Relaxed structures from a DFT study of the I2 stacking fault on (0001) in a random wurtzite Al0.833Y0.167N alloy

They can include metastable forms and reference structures, such as a clean host or a free molecule. Learned potentials proposed many of the starting structures, and made any amorphous part.

The alloy (Al60N72Y12), relaxed in r2SCAN:
144
Lattice="9.6768 -5.5869 0 0 11.1738 0 0 1.8623 15.3824" pbc="T T T"
Y 3.202 -1.753 0.072
Y 6.599 -1.913 0.201
Al 8.143 0.963 0.219
Al 1.522 1.135 0.185
Al 9.557 3.7 0.246
Al 8.075 6.441 0.249
Al 4.878 1.057 0.332
Al 3.254 3.739 0.333
Al 6.466 3.708 0.317
Al 0.025 3.763 0.341
Al 4.948 6.304 0.286
Al 1.529 6.425 0.348
N 8.015 0.836 2.131
N 1.586 1.314 2.062
N 9.451 3.545 2.111
N 5.169 6.352 2.147
N 9.586 -1.831 2.234
N 3.235 3.846 2.239
N 1.33 6.417 2.191
N 8.161 6.509 2.177
N 3.385 9.469 2.218
N 4.824 0.978 2.291
N 6.448 3.695 2.331
N 6.511 -1.91 2.418
Al 6.505 1.79 2.746
Y 3.272 7.359 2.727
Al 9.67 -3.612 2.806
Al 9.535 1.789 2.815
Al 3.177 2.01 2.774
Al 1.505 4.653 2.808
Al 4.841 4.651 2.846
Al 8.093 4.662 2.765
Y 1.514 10.396 2.778
Al 4.923 -0.956 2.878
Al 8.057 -0.928 2.903
Al 6.564 7.384 2.857
N 6.686 1.669 4.589
N 0.016 1.938 4.736
N 2.99 2.016 4.654
N 1.494 4.733 4.732
N 8.421 4.808 4.665
N 0.013 7.449 4.745
N 6.48 7.364 4.749
N 4.869 -1.21 4.754
N 8.092 -0.969 4.812
N 4.589 4.8 4.771
N 3.162 7.48 4.961
N 1.733 10.313 4.996
Y 6.547 3.742 5.181
Al 6.497 -1.948 5.35
Y 4.795 0.89 5.33
Al 3.026 3.791 5.297
Al 8.145 6.6 5.308
Al 9.672 -1.841 5.39
Al 8.149 0.862 5.393
Al 1.562 1.014 5.424
Al 1.585 6.539 5.395
Al 4.796 6.62 5.402
Al 0.156 9.285 5.365
Al 3.259 9.28 5.479
N 2.93 3.606 7.191
N 8.055 6.742 7.172
N 0.229 9.129 7.215
N 6.48 -1.829 7.283
N 9.659 -1.839 7.335
N 8.086 0.868 7.326
N 1.63 6.508 7.31
N 4.853 6.778 7.274
N 1.574 0.94 7.355
N 6.487 3.456 7.358
N 3.285 9.369 7.412
N 4.818 0.865 7.561
Al 1.641 10.223 7.839
Al 9.637 -3.683 7.884
Al 8.056 -0.963 7.9
Al 3.187 1.868 7.919
Y 4.737 4.65 7.895
Al 1.539 4.708 7.884
Al 0.018 7.38 7.893
Al 3.212 7.526 7.912
Al 6.475 7.533 7.876
Al 4.918 -0.992 7.986
Y 8.195 4.673 7.999
Al 6.476 1.727 8.051
N 9.469 -3.892 9.783
N 8.072 -1.015 9.833
N 9.575 1.858 9.826
N 3.403 2.07 9.795
N 1.616 4.963 9.817
N 6.474 7.338 9.821
N 1.37 10.186 9.755
N 5.065 -1.118 9.908
N 3.216 7.506 9.891
N 6.487 1.778 9.997
N 4.877 4.706 10.1
N 8.006 4.582 10.197
Al 9.576 0.032 10.4
Al 1.481 8.381 10.382
Al 8.003 -2.88 10.452
Y 3.245 0.001 10.498
Y 1.523 2.907 10.534
Al 3.278 5.67 10.541
Al 4.93 8.248 10.454
Al 6.524 -0.093 10.559
Al 8.034 2.748 10.603
Al 4.937 2.857 10.567
Al 9.585 5.542 10.574
Al 6.465 5.566 10.642
N 9.382 -0.156 12.281
N 1.386 8.497 12.26
N 8.091 -2.877 12.406
N 5.056 8.147 12.352
N 6.397 -0.064 12.545
N 4.89 2.845 12.483
N 8.026 2.769 12.52
N 3.4 5.509 12.451
N 0.004 11.246 12.508
N 6.531 5.538 12.558
N 3.177 0.259 12.814
N 1.583 2.933 12.768
Al 6.502 -2.017 13.026
Al 8.03 0.929 13.038
Al 9.534 -1.854 13.112
Al 4.897 1.077 13.115
Al 9.608 3.78 13.053
Y 1.484 6.431 13.057
Al 4.953 6.393 13.113
Al 8.056 6.503 13.121
Y 3.273 9.2 13.098
Al 1.477 1.089 13.233
Al 3.311 3.74 13.171
Al 6.484 3.725 13.151
N 8.366 1.08 14.893
N 6.451 9.005 14.901
N 9.537 -1.744 15.018
N 4.99 1.243 14.952
N 4.865 6.384 15.046
N 8.012 6.486 15.048
N 0.059 9.346 14.972
N 1.283 1.152 15.131
N 3.258 3.781 15.085
N 6.514 3.767 15.098
N 1.638 6.453 15.254
N 3.255 9.002 15.324

The alloy (Al60N72Y12), relaxed in r2SCAN:
144
Lattice="9.6768 -5.5869 0 0 11.1738 0 1.6128 -0.9311 15.3685" pbc="T T T"
Y 3.194 -1.737 0.079
Y 6.611 -1.872 0.228
Al 8.139 0.977 0.225
Al 1.524 1.134 0.19
Al 9.708 -1.807 0.316
Al 4.878 1.058 0.336
Al 3.259 3.743 0.322
Al 6.47 3.709 0.327
Al 9.547 3.713 0.252
Al 4.959 6.323 0.298
Al 1.518 6.431 0.344
Al 8.086 6.453 0.258
N 8.006 0.838 2.134
N 1.587 1.307 2.061
N 9.448 3.551 2.12
N 8.165 -4.669 2.191
N 9.578 -1.828 2.215
N 3.38 -1.707 2.235
N 3.228 3.846 2.227
N 1.32 6.414 2.186
N 5.167 6.359 2.16
N 4.822 0.977 2.298
N 6.446 3.697 2.342
N 6.507 -1.909 2.44
Y 3.264 7.353 2.739
Al 9.671 -3.61 2.798
Y 1.511 -0.777 2.794
Al 6.501 1.791 2.757
Al 9.529 1.789 2.816
Al 3.171 2.013 2.768
Al 1.496 4.651 2.797
Al 4.831 4.657 2.838
Al 8.094 4.663 2.782
Al 6.564 -3.789 2.868
Al 4.918 -0.96 2.894
Al 8.056 -0.926 2.909
N 6.679 1.676 4.602
N 2.978 2.019 4.644
N 9.696 -3.653 4.726
N 9.685 1.854 4.743
N 1.481 4.721 4.712
N 8.418 4.799 4.696
N 4.868 -1.21 4.774
N 8.085 -0.963 4.811
N 4.57 4.814 4.754
N 6.485 7.361 4.77
N 1.73 -0.867 5.007
N 3.152 7.469 4.998
Y 6.516 3.757 5.17
Al 8.159 -4.572 5.317
Y 4.777 0.904 5.318
Al 3.018 3.798 5.285
Al 6.5 -1.945 5.363
Al 9.658 -1.846 5.381
Al 8.144 0.865 5.401
Al 1.56 1.009 5.43
Al 9.838 3.677 5.377
Al 1.565 6.51 5.396
Al 4.798 6.616 5.424
Al 3.258 9.277 5.487
N 8.101 -4.425 7.185
N 9.928 3.505 7.231
N 2.926 3.619 7.168
N 9.625 -1.854 7.307
N 6.484 -1.82 7.305
N 8.073 0.877 7.339
N 6.44 3.5 7.344
N 1.591 6.435 7.304
N 4.868 6.775 7.311
N 3.298 -1.814 7.416
N 1.582 0.923 7.365
N 4.78 0.935 7.547
Al 9.677 -3.67 7.905
Al 6.527 -3.646 7.88
Al 8.063 -0.955 7.935
Al 4.914 -0.929 7.948
Al 9.704 1.76 7.933
Al 3.152 1.913 7.93
Al 1.496 4.628 7.888
Y 8.197 4.656 7.935
Al 3.148 7.491 7.853
Al 1.655 10.193 7.864
Al 6.464 1.766 8.018
Y 4.702 4.66 7.96
N 9.69 -3.794 9.833
N 5.079 -0.884 9.83
N 3.252 2.221 9.839
N 1.515 4.643 9.824
N 6.692 7.265 9.828
N 2.97 7.357 9.762
N 1.414 10.128 9.787
N 8.1 -0.994 9.897
N 9.605 1.795 9.877
N 6.505 1.857 9.929
N 8.094 4.549 10.123
N 4.824 4.755 10.22
Al 1.522 2.83 10.412
Al 8.134 -2.86 10.504
Al 6.564 0.017 10.521
Al 9.638 -0.019 10.494
Y 3.216 0.101 10.466
Al 3.045 5.597 10.48
Al 1.481 8.335 10.455
Y 4.844 8.277 10.54
Al 8.088 2.723 10.592
Al 4.95 2.847 10.562
Al 6.561 5.497 10.605
Al 9.658 5.53 10.551
N 1.334 2.646 12.286
N 2.935 5.696 12.328
N 6.511 0.03 12.443
N 9.617 0.008 12.43
N 5.092 2.661 12.445
N 1.579 8.444 12.434
N 8.019 -2.835 12.505
N 8.16 2.705 12.512
N 6.686 5.406 12.484
N 9.724 5.531 12.468
N 3.211 0.129 12.712
N 4.784 -2.565 12.84
Al 9.654 -1.835 12.999
Y 3.152 3.609 13.004
Al 1.499 6.589 13.048
Al 6.509 -1.731 13.097
Al 1.504 0.946 13.112
Al 8.085 0.916 13.127
Al 6.605 3.598 13.116
Al 9.664 3.712 13.098
Y 4.842 6.382 13.137
Al 8.139 6.408 13.075
Al 3.07 -1.718 13.193
Al 4.945 0.913 13.155
N 9.982 -1.684 14.858
N 6.599 -1.545 14.935
N 8.085 6.257 14.945
N 11.172 -4.529 15.012
N 6.492 3.6 15.044
N 9.615 3.7 15.031
N 1.65 6.574 14.967
N 2.88 -1.636 15.095
N 4.872 0.981 15.069
N 8.121 0.975 15.08
N 3.261 3.671 15.208
N 4.865 6.222 15.353

The alloy (Al60N72Y12), relaxed in r2SCAN:
144
Lattice="9.6768 -5.5869 0 0 11.1738 0 -1.6128 -0.9311 15.375" pbc="T T T"
Y 3.197 -1.728 0.08
Y 6.594 -1.882 0.2
Al 8.141 0.967 0.22
Al 1.517 1.138 0.179
Al 4.877 1.064 0.324
Al 3.253 3.746 0.331
Al 6.461 3.709 0.324
Al 9.546 3.7 0.258
Al 0.022 3.777 0.336
Al 4.941 6.314 0.301
Al 8.068 6.447 0.259
Al 1.517 6.424 0.359
N 8.014 0.838 2.128
N 1.585 1.312 2.059
N 9.448 3.549 2.131
N 8.163 -4.671 2.191
N 3.379 -1.693 2.223
N -0.093 3.762 2.231
N 3.227 3.845 2.231
N 1.319 6.414 2.201
N 5.164 6.352 2.166
N 4.819 0.977 2.273
N 6.446 3.697 2.347
N 6.506 -1.91 2.412
Al 6.496 1.778 2.736
Y 3.261 7.364 2.719
Y 1.513 -0.772 2.796
Al -0.008 1.979 2.803
Al 3.175 2.009 2.768
Al 1.504 4.653 2.814
Al 4.823 4.65 2.846
Al 8.1 4.67 2.789
Al -0.144 7.378 2.832
Al 6.569 -3.786 2.861
Al 4.922 -0.95 2.879
Al 8.05 -0.928 2.899
N 6.668 1.643 4.57
N 2.987 2.01 4.645
N 4.869 -1.21 4.746
N 0.016 1.95 4.734
N 1.499 4.729 4.733
N 8.428 4.81 4.73
N 6.5 -3.806 4.759
N 8.078 -0.965 4.8
N 4.571 4.785 4.764
N 0.019 7.452 4.777
N 1.746 -0.865 5.015
N 3.165 7.455 4.962
Y 6.525 3.723 5.118
Al 8.161 -4.551 5.348
Al 3.016 3.772 5.315
Al 6.487 -1.94 5.363
Y 4.781 0.887 5.35
Al 8.134 0.863 5.382
Al 1.555 1.022 5.425
Al -0.015 3.769 5.374
Al 1.593 6.519 5.422
Al 4.814 6.599 5.374
Al 0.184 9.283 5.413
Al 3.276 -1.918 5.468
N 8.103 -4.382 7.245
N 2.92 3.566 7.223
N 4.911 6.734 7.226
N 6.449 -1.808 7.306
N 8.056 0.887 7.294
N 1.548 0.956 7.338
N 6.444 3.419 7.273
N -0.041 3.824 7.286
N 0.285 9.141 7.296
N 3.319 -1.866 7.377
N 1.646 6.473 7.363
N 4.78 0.866 7.575
Al 1.748 -0.914 7.83
Al 6.473 -3.627 7.881
Al 8.027 -0.925 7.887
Al 0.013 2.033 7.894
Y 4.734 4.622 7.871
Y 8.142 4.64 7.877
Al 1.533 4.653 7.935
Al -0.001 7.358 7.89
Al 3.289 7.462 7.876
Al 4.864 -0.979 8.026
Al 6.442 1.722 8.026
Al 3.146 1.82 7.988
N 1.84 -0.786 9.737
N 6.47 -3.807 9.824
N 7.972 -0.946 9.822
N 0.016 2.2 9.815
N 3.444 7.272 9.83
N -0.229 7.358 9.786
N 3.256 1.914 9.894
N 1.62 4.721 9.903
N 4.885 -1.018 9.963
N 6.411 1.779 9.957
N 7.931 4.533 10.068
N 4.872 4.557 10.08
Al 7.972 -2.765 10.396
Al -0.132 5.564 10.403
Al 4.908 -2.884 10.516
Al 6.432 -0.041 10.533
Al 3.342 0.059 10.48
Al 1.701 2.88 10.481
Al 3.305 5.496 10.527
Y 1.629 8.365 10.494
Y 0.037 0.153 10.593
Al 4.867 2.738 10.581
Al 7.962 2.715 10.564
Al 6.418 5.524 10.588
N 7.773 -2.957 12.278
N -0.245 5.659 12.278
N 3.273 0.057 12.42
N 1.832 2.688 12.391
N 3.395 5.4 12.421
N 4.775 -2.852 12.519
N 6.405 -0.01 12.462
N 4.918 2.712 12.507
N 8.035 2.814 12.516
N 6.454 5.524 12.508
N -0.028 0.149 12.812
N 1.543 8.649 12.804
Al 6.418 -1.856 13.006
Y -0.097 3.593 13.031
Al 7.916 -4.642 13.14
Al 3.273 -1.71 13.079
Al 4.864 0.92 13.124
Al 7.981 0.96 13.06
Al 3.35 3.602 13.09
Al 6.429 3.696 13.121
Y 1.604 6.423 13.139
Al 4.865 6.388 13.069
Al 1.721 0.944 13.169
Al -0.168 9.458 13.225
N 6.752 -1.699 14.866
N 3.367 -1.532 14.915
N 4.828 6.239 14.94
N 7.92 -4.527 15.037
N 3.253 3.599 15.033
N -1.561 6.552 14.978
N 1.65 0.998 15.076
N 4.899 0.976 15.079
N 6.385 3.691 15.05
N -0.347 9.531 15.126
N 0.028 3.666 15.233
N 1.631 6.226 15.361

The alloy (Al60N72Y12), relaxed in r2SCAN:
144
Lattice="9.6768 -5.5869 0 0 11.1738 0 1.6128 0.9311 15.3736" pbc="T T T"
Y 3.17 -1.748 0.132
Y 6.563 -1.849 0.213
Al 8.137 0.968 0.245
Al 9.56 3.716 0.246
Al 9.696 -1.812 0.317
Al 4.835 1.039 0.289
Al 1.505 1.116 0.253
Al 3.24 3.729 0.325
Al 6.446 3.694 0.346
Al 4.958 6.322 0.301
Al 8.075 6.458 0.254
Al 1.54 6.435 0.354
N 8.016 0.833 2.143
N 1.576 1.285 2.11
N 9.472 3.556 2.117
N 9.581 -1.833 2.227
N 3.231 3.823 2.233
N 5.168 6.349 2.165
N 1.345 6.413 2.201
N 8.16 6.514 2.186
N 3.368 9.477 2.249
N 4.814 0.961 2.281
N 6.446 3.69 2.343
N 6.498 -1.904 2.425
Al 6.5 1.783 2.738
Al 9.66 -3.611 2.821
Al 9.546 1.787 2.811
Al 3.168 1.998 2.786
Al 1.505 4.645 2.802
Al 4.833 4.641 2.842
Al 8.1 4.667 2.756
Y 3.274 7.352 2.761
Al 4.916 -0.962 2.906
Al 8.056 -0.929 2.906
Al 6.567 7.386 2.859
Y 1.505 10.395 2.874
N 6.693 1.678 4.58
N 9.708 1.85 4.74
N 2.976 2.003 4.667
N 1.501 4.719 4.724
N 8.45 4.812 4.663
N 9.691 -3.649 4.759
N 4.868 -1.227 4.788
N 8.087 -0.961 4.808
N 4.584 4.792 4.759
N 6.493 7.367 4.756
N 3.165 7.465 5.025
N 1.757 10.312 5.095
Y 6.556 3.756 5.158
Y 4.8 0.9 5.299
Al 3.029 3.779 5.303
Al 8.147 6.602 5.335
Al 6.51 -1.944 5.376
Al 9.668 -1.83 5.382
Al 8.154 0.873 5.387
Al 9.833 3.673 5.376
Al 1.581 6.502 5.422
Al 4.824 6.598 5.406
Al 1.553 1.027 5.485
Al 3.28 9.26 5.55
N 9.911 3.496 7.198
N 2.948 3.56 7.192
N 8.039 6.755 7.213
N 6.497 -1.792 7.314
N 9.638 -1.808 7.298
N 8.098 0.905 7.313
N 6.514 3.499 7.321
N 4.909 6.736 7.264
N 1.531 0.942 7.442
N 1.628 6.414 7.351
N 4.85 0.916 7.499
N 3.312 9.32 7.527
Al 1.619 10.177 7.819
Al 9.568 -3.589 7.911
Al 8.083 -0.899 7.916
Al 3.21 1.83 7.933
Al 9.725 1.778 7.913
Al 1.544 4.584 7.933
Y 4.746 4.611 7.911
Al 3.241 7.391 7.869
Al 6.465 7.576 7.916
Al 4.95 -0.905 7.992
Al 6.501 1.781 8.013
Y 8.228 4.672 7.992
N 1.283 10.109 9.687
N 9.344 -3.558 9.803
N 8.122 -0.846 9.838
N 9.654 1.849 9.826
N 3.428 1.922 9.79
N 3.254 7.096 9.772
N 5.082 -0.832 9.877
N 6.529 1.878 9.939
N 1.613 4.555 9.887
N 6.395 7.492 9.869
N 4.853 4.564 10.119
N 7.971 4.669 10.179
Y 3.196 9.24 10.337
Y 1.496 0.986 10.4
Al 1.565 6.455 10.38
Al 6.59 -1.793 10.461
Al 9.623 -1.801 10.483
Al 4.935 0.963 10.469
Al 8.101 0.959 10.473
Al 3.255 3.632 10.534
Al 4.901 6.414 10.47
Al 6.438 3.67 10.648
Al 9.559 3.657 10.587
Al 7.936 6.557 10.567
N 5.06 6.379 12.35
N 1.462 6.711 12.263
N 9.72 -1.804 12.434
N 6.732 -1.705 12.39
N 4.805 0.876 12.447
N 8.108 1.011 12.4
N 3.182 3.387 12.421
N 9.601 3.75 12.516
N 8.059 6.524 12.47
N 1.453 0.946 12.635
N 6.437 3.62 12.568
N 3.048 9.467 12.595
Al 8.161 -2.811 13.027
Al 6.53 0.124 12.959
Al 9.695 0.109 12.97
Y 3.167 5.501 13.027
Al 3.068 0.109 13.124
Al 4.831 2.688 13.114
Al 1.535 2.763 13.118
Al 8.058 2.786 13.142
Al 6.53 5.478 13.096
Al 9.589 5.577 13.143
Y 4.946 8.38 13.111
Al 1.52 8.454 13.081
N 6.526 0.304 14.833
N 9.954 0.168 14.862
N 8.075 8.139 14.919
N 11.186 -2.682 15.029
N 6.475 5.462 15.041
N 1.647 8.403 15.003
N 2.914 0.234 15.075
N 4.805 2.83 15.051
N 8.104 2.817 15.101
N 9.589 5.546 15.075
N 3.253 5.538 15.238
N 4.884 8.104 15.361

The alloy (Al60N72Y12), relaxed in r2SCAN:
144
Lattice="9.6768 -5.5869 0 0 11.1738 0 -1.6128 0.9311 15.3593" pbc="T T T"
Y 3.207 -1.721 0.06
Y 6.591 -1.884 0.237
Al 8.136 0.967 0.25
Al 1.515 1.098 0.251
Al 4.864 1.068 0.345
Al 3.244 3.74 0.332
Al 6.461 3.715 0.337
Al 9.558 3.699 0.261
Al 0.032 3.768 0.311
Al 4.966 6.326 0.295
Al 8.109 6.443 0.263
Al 1.538 6.434 0.36
N 1.577 1.275 2.107
N -0.208 9.14 2.131
N 8.174 -4.662 2.194
N 3.38 -1.681 2.195
N 8.018 0.84 2.152
N -0.091 3.75 2.223
N 3.226 3.831 2.233
N 1.344 6.415 2.207
N 5.164 6.357 2.159
N 4.82 0.986 2.319
N 6.45 3.706 2.344
N 6.506 -1.901 2.442
Y 3.275 7.375 2.739
Al 6.511 1.799 2.755
Al -0.008 1.973 2.828
Al 3.163 2.006 2.787
Al 1.505 4.65 2.808
Al 4.825 4.653 2.836
Al 8.108 4.669 2.775
Al -0.131 7.375 2.826
Al 6.569 -3.788 2.855
Al 4.917 -0.954 2.891
Al 8.061 -0.924 2.91
Y 1.52 -0.792 2.86
N 6.699 1.691 4.599
N 2.961 2.01 4.663
N 1.49 4.72 4.728
N 4.563 4.805 4.741
N 8.445 4.812 4.687
N 6.483 7.371 4.743
N 4.859 -1.219 4.778
N 8.084 -0.95 4.813
N 0.01 1.94 4.764
N 0.028 7.444 4.756
N 3.152 7.478 5.013
N 1.75 -0.863 5.086
Y 6.531 3.777 5.146
Al 8.133 -4.565 5.324
Y 4.789 0.912 5.282
Al 3.022 3.784 5.301
Al 6.503 -1.938 5.365
Al 8.157 0.882 5.407
Al -0.02 3.76 5.385
Al 1.577 6.505 5.419
Al 4.812 6.605 5.389
Al 0.159 9.262 5.4
Al 1.55 1.023 5.484
Al 3.275 9.27 5.548
N 8.008 -4.407 7.19
N 2.946 3.565 7.184
N 4.896 6.746 7.24
N 0.243 9.088 7.241
N 6.489 -1.78 7.308
N 8.102 0.914 7.348
N 6.477 3.532 7.298
N -0.059 3.77 7.3
N 1.622 6.407 7.349
N 1.529 0.936 7.446
N 3.319 -1.838 7.525
N 4.83 0.949 7.488
Al 3.234 7.404 7.846
Al 6.438 -3.588 7.912
Al 8.069 -0.904 7.936
Al -0.12 1.972 7.878
Al 1.53 4.566 7.912
Y 4.72 4.643 7.938
Y 8.198 4.688 7.948
Al 1.633 10.182 7.864
Al 4.955 -0.869 7.97
Al 6.485 1.815 7.979
Al 3.195 1.852 7.955
Al 0.069 7.361 7.955
N -0.366 1.944 9.74
N 3.247 7.104 9.724
N 5.114 -0.763 9.842
N 3.408 1.967 9.834
N 1.584 4.485 9.846
N 1.359 10.103 9.755
N 8.108 -0.875 9.893
N 6.526 1.947 9.874
N 0.029 7.402 9.905
N 6.338 7.499 9.879
N 7.964 4.682 10.132
N 4.837 4.614 10.153
Y 3.314 9.241 10.333
Al 4.962 1.033 10.439
Al 8.056 0.987 10.437
Al -0.075 3.664 10.424
Al 1.652 6.341 10.368
Al 6.534 -1.806 10.494
Y 1.486 0.993 10.45
Al 4.828 6.448 10.539
Al 7.885 6.557 10.541
Al 3.239 3.694 10.594
Al 6.421 3.717 10.637
Al -0.124 9.274 10.562
N 7.918 1.111 12.312
N 0.018 3.355 12.336
N 1.831 6.299 12.253
N 6.52 -1.815 12.436
N 4.875 1.013 12.391
N 3.201 3.606 12.52
N 4.843 6.512 12.452
N 7.925 6.536 12.462
N -0.185 9.421 12.479
N 3.475 -1.723 12.628
N 6.37 3.742 12.558
N 1.568 0.8 12.717
Al 6.467 0.1 12.974
Y -0.06 5.453 13.004
Al 4.953 -2.835 13.073
Al 8.022 -2.845 13.054
Al 3.341 0.12 13.069
Al 4.831 2.787 13.138
Al 7.965 2.853 13.075
Al 3.308 5.464 13.058
Al 6.384 5.574 13.109
Y 1.657 8.296 13.093
Al -0.191 11.236 13.108
Al 1.619 2.675 13.161
N 6.731 0.163 14.866
N 3.388 0.344 14.929
N 4.893 8.098 14.944
N 7.994 -2.698 14.979
N -0.341 0.208 15.045
N 3.25 5.467 15.009
N 6.391 5.551 15.042
N -1.566 8.403 14.992
N 1.593 2.843 15.073
N 4.886 2.843 15.099
N 0.035 5.541 15.214
N 1.654 8.106 15.341

The alloy (Al60N72Y12), relaxed in r2SCAN:
144
Lattice="9.6768 -5.5869 0 0 11.1738 0 0 -1.8623 15.3659" pbc="T T T"
Y 3.219 -1.723 0.067
Y 6.64 -1.894 0.245
Al 8.156 0.974 0.226
Al 1.519 1.092 0.243
Al 9.568 3.702 0.244
Al 4.892 1.04 0.326
Al 6.459 3.703 0.331
Al 4.943 6.321 0.278
Al 1.554 6.446 0.347
Al 8.078 6.434 0.265
Al 3.258 3.713 0.362
Al 0.035 3.75 0.35
N 8.025 0.838 2.134
N 1.578 1.272 2.107
N 9.471 3.551 2.116
N 8.158 -4.667 2.196
N 9.582 -1.842 2.247
N 3.379 -1.686 2.198
N 1.355 6.425 2.195
N 5.153 6.354 2.151
N 4.834 0.97 2.307
N 6.453 3.699 2.335
N 3.238 3.816 2.261
N 6.51 -1.911 2.448
Al 6.517 1.797 2.747
Al 9.664 -3.623 2.833
Al 9.552 1.787 2.813
Al 3.171 1.992 2.793
Al 4.836 4.647 2.845
Al 1.514 4.651 2.799
Al 8.103 4.662 2.767
Y 3.277 7.375 2.753
Al 6.561 -3.798 2.864
Al 4.922 -0.961 2.884
Al 8.061 -0.924 2.917
Y 1.519 -0.795 2.859
N 6.704 1.696 4.586
N 2.973 2.002 4.677
N 1.499 4.724 4.726
N 8.443 4.813 4.675
N 0.034 7.439 4.738
N 6.485 -3.811 4.758
N 4.856 -1.231 4.765
N 8.085 -0.952 4.815
N 0.016 1.939 4.77
N 4.584 4.799 4.761
N 3.16 7.466 5.008
N 1.749 -0.866 5.088
Y 6.548 3.766 5.177
Al 8.143 -4.567 5.335
Y 4.807 0.896 5.277
Al 3.029 3.785 5.303
Al 6.498 -1.942 5.36
Al 9.666 -1.822 5.385
Al 8.158 0.884 5.391
Al 1.582 6.508 5.423
Al 4.813 6.603 5.409
Al 0.151 9.258 5.379
Al 3.276 -1.917 5.542
Al 1.553 1.02 5.49
N 8.036 -4.399 7.21
N 2.947 3.58 7.194
N 0.221 9.077 7.204
N 6.472 -1.78 7.293
N 9.628 -1.791 7.306
N 8.089 0.922 7.311
N 6.501 3.527 7.344
N 4.893 6.754 7.268
N 1.624 6.429 7.357
N 3.308 -1.857 7.502
N 1.536 0.937 7.459
N 4.847 0.929 7.477
Al 1.626 -1.025 7.816
Al 6.457 -3.58 7.904
Al 9.571 -3.577 7.904
Al 8.046 -0.885 7.897
Al 3.224 1.851 7.92
Al 1.542 4.603 7.933
Y 4.739 4.647 7.934
Al 0.036 7.361 7.935
Al 3.227 7.409 7.897
Al 4.922 -0.894 7.979
Al 6.491 1.796 8.01
Y 8.227 4.695 7.985
N 1.301 -1.126 9.679
N 9.375 -3.553 9.8
N 8.042 -0.836 9.808
N 3.449 1.964 9.782
N 3.231 7.117 9.812
N 6.409 -3.652 9.852
N 5.033 -0.81 9.855
N 9.625 1.82 9.866
N 6.514 1.909 9.934
N 1.608 4.575 9.886
N 4.871 4.676 10.152
N 7.982 4.709 10.173
Y 1.532 0.934 10.319
Y 3.207 -1.946 10.429
Al 9.57 -1.761 10.41
Al 1.539 6.449 10.439
Al 6.519 -1.786 10.458
Al 8.042 0.944 10.507
Al 4.94 0.975 10.481
Al 3.288 3.68 10.509
Al 4.919 6.521 10.518
Al 7.956 -4.574 10.562
Al 9.542 3.644 10.568
Al 6.436 3.711 10.625
N 9.496 -1.667 12.279
N 6.493 -1.781 12.389
N 3.345 3.466 12.371
N 1.416 6.647 12.376
N 5.102 6.677 12.448
N 8.102 -4.582 12.488
N 1.605 0.554 12.535
N 4.832 0.831 12.46
N 7.985 0.971 12.455
N 6.421 3.662 12.519
N 9.546 3.695 12.479
N 3.204 -1.998 12.71
Al 4.971 -2.687 13.049
Al 8.072 -2.679 12.99
Al 9.578 0.083 13.008
Y 3.277 5.542 13.003
Al 6.533 5.534 13.044
Al 9.602 -5.665 13.099
Al 6.453 0.011 13.086
Al 4.877 2.649 13.098
Y 1.465 2.672 13.128
Al 7.985 2.764 13.115
Al 1.446 8.438 13.098
Al 3.25 -0.119 13.174
N 8.39 -2.625 14.867
N 5.038 -2.495 14.913
N 6.469 5.314 14.925
N 0.059 5.619 14.947
N 9.571 -5.509 15.023
N 4.855 2.653 15.041
N 8.001 2.748 15.046
N 1.288 8.581 15.038
N 3.242 0.022 15.096
N 6.515 0.043 15.063
N 1.656 2.73 15.306
N 3.265 5.324 15.274
